Relaxed point defects in NbW4 (I4/m)

Each is one defect in a periodic cell, named by the atoms that it adds and removes. Nearby atoms may have rearranged, and its site needn't be the most stable one. Unless it was free, the lattice is the bulk crystal's, which may come from another functional.

Cu in place of one Nb atom (CuNb11W48), relaxed in r2SCAN:
60
Lattice="-7.1425 7.1425 0 7.1425 0 9.5589 14.285 14.285 19.1178" pbc="T T T"
W -0.716 2.16 1.581
W 1.409 2.847 3.18
W -1.409 4.297 3.193
W 0.717 4.984 4.79
W -2.157 6.433 4.791
W 4.302 1.407 6.382
W 2.849 5.74 6.382
Nb 0.004 7.145 6.424
Nb 3.575 3.574 7.971
W 4.982 6.43 7.965
W 2.161 7.864 7.98
W -0.716 9.302 7.981
W 5.729 4.292 9.56
W 2.823 5.754 9.56
Cu 0.005 7.146 9.562
W 4.294 8.562 9.56
W 1.395 9.964 9.56
W 2.161 7.864 11.14
W 7.861 4.98 11.156
W 4.982 6.431 11.156
W 6.433 9.309 11.155
Nb 3.575 10.716 11.15
W 5.742 11.442 12.738
Nb 7.147 7.145 12.768
W 4.299 8.558 12.752
W 8.559 9.992 12.751
W 2.852 12.875 12.751
W 9.308 7.858 14.349
W 6.435 9.306 14.349
Nb 3.575 10.716 14.34
W 7.859 12.127 14.33
W 4.986 13.575 14.33
W 11.442 8.558 15.928
W 8.551 9.99 15.941
W 5.734 11.44 15.928
W 9.994 12.875 15.928
Nb 7.147 14.287 15.912
Nb 10.718 10.716 17.529
W 7.861 12.123 17.524
W 12.133 13.568 17.541
W 9.311 15.001 17.524
W 6.433 16.452 17.524
W 12.899 11.469 19.119
W 10 12.87 19.119
Nb 7.146 14.287 19.119
W 11.47 15.678 19.119
W 8.563 17.14 19.119
W 15.008 12.13 20.698
W 12.132 13.568 20.698
W 9.311 15.001 20.714
Nb 10.718 17.859 20.709
Nb 14.289 14.287 22.255
W 11.444 15.692 22.297
W 9.992 20.025 22.298
W 16.45 15 23.889
W 13.577 16.448 23.889
Nb 10.718 17.859 23.899
W 15.702 17.135 25.487
W 12.884 18.585 25.5
W 15.008 19.273 27.099

Cu in place of one W atom (CuNb12W47), relaxed in r2SCAN:
60
Lattice="-7.1425 7.1425 0 7.1425 0 9.5589 14.285 14.285 19.1178" pbc="T T T"
W -0.727 2.164 1.607
W 1.405 2.853 3.153
W -1.403 4.285 3.184
W 0.718 4.982 4.778
W -2.161 6.427 4.782
W 4.281 1.408 6.37
W 2.859 5.729 6.37
Nb 0.005 7.152 6.378
Nb 3.572 3.573 7.964
W 4.988 6.422 7.966
W 2.176 7.857 7.96
W -0.727 9.306 7.952
W 5.769 4.262 9.559
W 2.867 5.731 9.559
Nb 7.139 7.142 9.559
Nb 0.018 7.178 9.559
W 4.278 8.549 9.559
Cu 1.358 9.955 9.559
Nb 3.553 10.71 11.135
W 7.862 4.977 11.15
W 4.988 6.422 11.152
W 2.176 7.857 11.158
W 6.426 9.309 11.152
Nb 7.14 7.151 12.749
W 4.281 8.555 12.737
W 5.74 11.433 12.746
W 2.853 12.869 12.737
W 8.553 10.001 12.762
W 9.304 7.857 14.338
W 6.428 9.308 14.335
Nb 3.571 10.713 14.328
Nb 10.714 10.713 14.349
W 7.861 12.125 14.34
W 4.982 13.57 14.336
W 11.423 8.555 15.939
W 5.74 11.428 15.934
W 9.996 12.869 15.94
Nb 7.14 14.294 15.927
W 8.548 9.996 15.965
Nb 10.695 10.71 17.541
W 7.862 12.12 17.527
W 12.126 13.569 17.526
W 9.305 15.002 17.525
W 6.426 16.451 17.524
W 12.871 11.438 19.118
W 9.987 12.871 19.118
W 11.428 15.688 19.118
W 8.551 17.144 19.118
W 15.003 12.129 20.709
W 12.126 13.569 20.709
W 9.305 15.002 20.71
Nb 10.714 17.858 20.712
Nb 14.29 14.294 22.299
W 11.424 15.693 22.307
W 10.002 20.014 22.306
W 16.446 14.999 23.898
W 13.571 16.451 23.901
W 15.695 17.143 25.473
W 12.882 18.576 25.489
W 15.003 19.271 27.085
